Relaxed surfaces of Pt3Se4 (R-3m)

Miller indices refer to the conventional cell with roughly a = 3.8 Å, c = 35.6 Å. A slab's termination, or an adsorbate's site, needn't be the most stable one. Unless it was free, the lattice is the bulk crystal's, which may come from another functional.

A (0001) slab with O added as an adsorbate (OPt9Se12), relaxed in RPBE with the first 9 atoms held:
22
Lattice="0 6.4794 0 -5.6113 3.2397 0 0 0 23.2741" pbc="T T F"
Se 0 0 5.808
Se -1.87 3.24 5.808
Se -3.741 6.479 5.808
Pt -3.741 2.16 7.142
Pt 0 2.16 7.142
Pt -1.87 5.399 7.142
Se -1.87 1.08 8.478
Se -3.741 4.32 8.478
Se 0 4.32 8.478
Se -5.503 3.177 13.331
Se -1.763 3.178 13.32
Se -3.634 6.417 13.32
Pt -3.637 2.1 14.488
Pt -5.504 5.332 14.487
Pt -1.758 5.341 14.487
Pt -1.791 1.034 16.169
Pt -3.606 4.274 16.166
Pt -5.504 7.465 16.166
Se -5.502 3.177 17.289
Se -1.763 3.179 17.365
Se -3.635 6.417 17.365
O -5.502 3.176 18.95

A (0001) slab with O added as an adsorbate (OPt9Se12), relaxed in RPBE with the first 12 atoms held:
22
Lattice="0 6.4794 0 -5.6113 3.2397 0 0 0 23.2741" pbc="T T F"
Se 0 0 5.799
Se -1.87 3.24 5.799
Se -3.741 6.479 5.799
Pt -1.87 1.08 6.968
Pt -3.741 4.32 6.968
Pt 0 4.32 6.968
Pt -3.741 2.16 8.65
Pt 0 2.16 8.65
Pt -1.87 5.399 8.65
Se 0 0 9.807
Se -1.87 3.24 9.807
Se -3.741 6.479 9.807
Se -3.764 4.27 14.672
Se 0 4.311 14.672
Se -1.847 7.51 14.672
Pt 0 2.149 16.025
Pt -1.892 5.351 16.025
Pt -3.72 8.591 16.025
Se 0 6.444 17.247
Se -1.87 3.204 17.361
Se -3.741 6.444 17.361
O 0 6.443 18.908
